Relaxed structures from a DFT study of a single Cu adatom at a close-packed step, with Ag in every second site of its edge, of Cu(100)

They can include metastable forms and reference structures, such as a clean host or a free molecule. Learned potentials proposed many of the starting structures, and made any amorphous part.

A clean slab (Ag2Cu78), relaxed in r2SCAN+rVV10 with the first 40 atoms held:
80
Lattice="10.0709 0 0 1.2589 11.4688 0 0 0 22.9" pbc="T T F"
Cu 1.259 7.6 2
Cu 3.777 7.6 2
Cu 6.294 7.6 2
Cu 8.812 7.6 2
Cu 1.259 10.087 2.391
Cu 3.777 10.087 2.391
Cu 6.294 10.087 2.391
Cu 8.812 10.087 2.391
Cu 2.518 1.105 2.782
Cu 5.035 1.105 2.782
Cu 7.553 1.105 2.782
Cu 10.071 1.105 2.782
Cu 2.518 3.593 3.172
Cu 5.035 3.593 3.172
Cu 7.553 3.593 3.172
Cu 10.071 3.593 3.172
Cu 2.518 6.08 3.563
Cu 5.035 6.08 3.563
Cu 7.553 6.08 3.563
Cu 10.071 6.08 3.563
Cu 2.518 8.567 3.954
Cu 5.035 8.567 3.954
Cu 7.553 8.567 3.954
Cu 10.071 8.567 3.954
Cu 2.518 11.054 4.345
Cu 5.035 11.054 4.345
Cu 7.553 11.054 4.345
Cu 10.071 11.054 4.345
Cu 1.259 2.073 4.736
Cu 3.777 2.073 4.736
Cu 6.294 2.073 4.736
Cu 8.812 2.073 4.736
Cu 1.259 4.56 5.127
Cu 3.777 4.56 5.127
Cu 6.294 4.56 5.127
Cu 8.812 4.56 5.127
Cu 1.259 7.047 5.517
Cu 3.777 7.047 5.517
Cu 6.294 7.047 5.517
Cu 8.812 7.047 5.517
Cu 1.259 9.53 5.919
Cu 3.777 9.533 5.914
Cu 6.295 9.53 5.919
Cu 8.812 9.533 5.914
Cu 2.518 0.534 6.316
Cu 5.037 0.534 6.316
Cu 7.554 0.534 6.316
Cu 10.073 0.534 6.316
Cu 2.517 3.021 6.696
Cu 5.037 3.021 6.697
Cu 7.553 3.021 6.696
Cu 10.073 3.021 6.697
Cu 2.517 5.51 7.078
Cu 5.038 5.51 7.078
Cu 7.552 5.51 7.078
Cu 10.073 5.51 7.078
Cu 2.529 8.004 7.473
Cu 5.027 8.002 7.473
Cu 7.564 8.004 7.473
Cu 10.062 8.002 7.473
Cu 2.516 10.538 7.9
Cu 5.038 10.533 7.897
Cu 7.552 10.538 7.9
Cu 10.074 10.533 7.897
Cu 1.261 1.534 8.233
Cu 3.778 1.522 8.23
Cu 6.296 1.534 8.233
Cu 8.813 1.522 8.23
Cu 1.261 4.007 8.603
Cu 3.778 3.979 8.598
Cu 6.296 4.007 8.603
Cu 8.814 3.979 8.598
Cu 3.778 6.416 8.982
Cu 8.814 6.416 8.982
Cu 1.261 6.481 8.985
Cu 6.297 6.481 8.985
Cu 1.259 8.957 9.308
Cu 6.294 8.957 9.308
Ag 3.776 8.96 9.632
Ag 8.812 8.96 9.632

A clean slab (Ag2Cu78), relaxed in PBEsol with the first 40 atoms held:
80
Lattice="10.08 0 0 1.26 11.4791 0 0 0 22.9206" pbc="T T F"
Cu 1.26 7.607 2.002
Cu 3.78 7.607 2.002
Cu 6.3 7.607 2.002
Cu 8.82 7.607 2.002
Cu 1.26 10.096 2.393
Cu 3.78 10.096 2.393
Cu 6.3 10.096 2.393
Cu 8.82 10.096 2.393
Cu 2.52 1.106 2.784
Cu 5.04 1.106 2.784
Cu 7.56 1.106 2.784
Cu 10.08 1.106 2.784
Cu 2.52 3.596 3.175
Cu 5.04 3.596 3.175
Cu 7.56 3.596 3.175
Cu 10.08 3.596 3.175
Cu 2.52 6.085 3.566
Cu 5.04 6.085 3.566
Cu 7.56 6.085 3.566
Cu 10.08 6.085 3.566
Cu 2.52 8.575 3.958
Cu 5.04 8.575 3.958
Cu 7.56 8.575 3.958
Cu 10.08 8.575 3.958
Cu 2.52 11.064 4.349
Cu 5.04 11.064 4.349
Cu 7.56 11.064 4.349
Cu 10.08 11.064 4.349
Cu 1.26 2.075 4.74
Cu 3.78 2.075 4.74
Cu 6.3 2.075 4.74
Cu 8.82 2.075 4.74
Cu 1.26 4.564 5.131
Cu 3.78 4.564 5.131
Cu 6.3 4.564 5.131
Cu 8.82 4.564 5.131
Cu 1.26 7.053 5.522
Cu 3.78 7.053 5.522
Cu 6.3 7.053 5.522
Cu 8.82 7.053 5.522
Cu 1.261 9.539 5.922
Cu 3.78 9.542 5.918
Cu 6.301 9.539 5.922
Cu 8.82 9.542 5.918
Cu 2.52 0.534 6.32
Cu 5.042 0.534 6.32
Cu 7.56 0.534 6.32
Cu 10.082 0.534 6.32
Cu 2.519 3.025 6.698
Cu 5.042 3.025 6.698
Cu 7.559 3.025 6.698
Cu 10.082 3.025 6.698
Cu 2.519 5.516 7.081
Cu 5.042 5.516 7.081
Cu 7.559 5.516 7.081
Cu 10.082 5.516 7.081
Cu 2.53 8.011 7.476
Cu 5.032 8.01 7.476
Cu 7.57 8.011 7.476
Cu 10.072 8.01 7.476
Cu 2.519 10.549 7.905
Cu 5.043 10.543 7.903
Cu 7.559 10.549 7.905
Cu 10.082 10.543 7.903
Cu 1.262 1.538 8.23
Cu 3.781 1.526 8.227
Cu 6.302 1.538 8.23
Cu 8.821 1.526 8.227
Cu 1.261 4.012 8.603
Cu 3.781 3.984 8.597
Cu 6.301 4.012 8.603
Cu 8.821 3.984 8.597
Cu 3.782 6.422 8.983
Cu 8.822 6.422 8.983
Cu 1.262 6.489 8.987
Cu 6.302 6.489 8.987
Cu 1.26 8.964 9.313
Cu 6.3 8.964 9.313
Ag 3.78 8.962 9.614
Ag 8.82 8.962 9.614

A clean slab (Ag2Cu78), relaxed in RPBE with the first 40 atoms held:
80
Lattice="10.3891 0 0 1.2986 11.8312 0 0 0 23.6236" pbc="T T F"
Cu 1.299 7.84 2.063
Cu 3.896 7.84 2.063
Cu 6.493 7.84 2.063
Cu 9.091 7.84 2.063
Cu 1.299 10.406 2.466
Cu 3.896 10.406 2.466
Cu 6.493 10.406 2.466
Cu 9.091 10.406 2.466
Cu 2.597 1.14 2.87
Cu 5.194 1.14 2.87
Cu 7.792 1.14 2.87
Cu 10.389 1.14 2.87
Cu 2.597 3.706 3.273
Cu 5.194 3.706 3.273
Cu 7.792 3.706 3.273
Cu 10.389 3.706 3.273
Cu 2.597 6.272 3.676
Cu 5.194 6.272 3.676
Cu 7.792 6.272 3.676
Cu 10.389 6.272 3.676
Cu 2.597 8.838 4.079
Cu 5.194 8.838 4.079
Cu 7.792 8.838 4.079
Cu 10.389 8.838 4.079
Cu 2.597 11.403 4.482
Cu 5.194 11.403 4.482
Cu 7.792 11.403 4.482
Cu 10.389 11.403 4.482
Cu 1.299 2.138 4.886
Cu 3.896 2.138 4.886
Cu 6.493 2.138 4.886
Cu 9.091 2.138 4.886
Cu 1.299 4.704 5.289
Cu 3.896 4.704 5.289
Cu 6.493 4.704 5.289
Cu 9.091 4.704 5.289
Cu 1.299 7.27 5.692
Cu 3.896 7.27 5.692
Cu 6.493 7.27 5.692
Cu 9.091 7.27 5.692
Cu 1.299 9.826 6.101
Cu 3.896 9.829 6.096
Cu 6.494 9.826 6.101
Cu 9.09 9.829 6.096
Cu 2.598 0.546 6.513
Cu 5.196 0.546 6.512
Cu 7.792 0.546 6.513
Cu 10.391 0.546 6.512
Cu 2.596 3.119 6.902
Cu 5.196 3.119 6.902
Cu 7.791 3.119 6.902
Cu 10.391 3.119 6.902
Cu 2.596 5.686 7.3
Cu 5.197 5.686 7.299
Cu 7.79 5.686 7.3
Cu 10.391 5.686 7.299
Cu 2.61 8.257 7.713
Cu 5.184 8.256 7.712
Cu 7.804 8.257 7.713
Cu 10.378 8.256 7.712
Cu 2.596 10.864 8.14
Cu 5.197 10.86 8.137
Cu 7.79 10.864 8.14
Cu 10.391 10.86 8.137
Cu 1.3 1.584 8.473
Cu 3.897 1.572 8.47
Cu 6.495 1.584 8.473
Cu 9.091 1.572 8.47
Cu 1.3 4.134 8.863
Cu 3.897 4.106 8.857
Cu 6.494 4.134 8.863
Cu 9.091 4.106 8.857
Cu 3.897 6.618 9.257
Cu 9.092 6.618 9.257
Cu 1.3 6.684 9.262
Cu 6.495 6.684 9.262
Cu 1.299 9.238 9.598
Cu 6.493 9.238 9.598
Ag 3.896 9.245 9.948
Ag 9.09 9.245 9.948
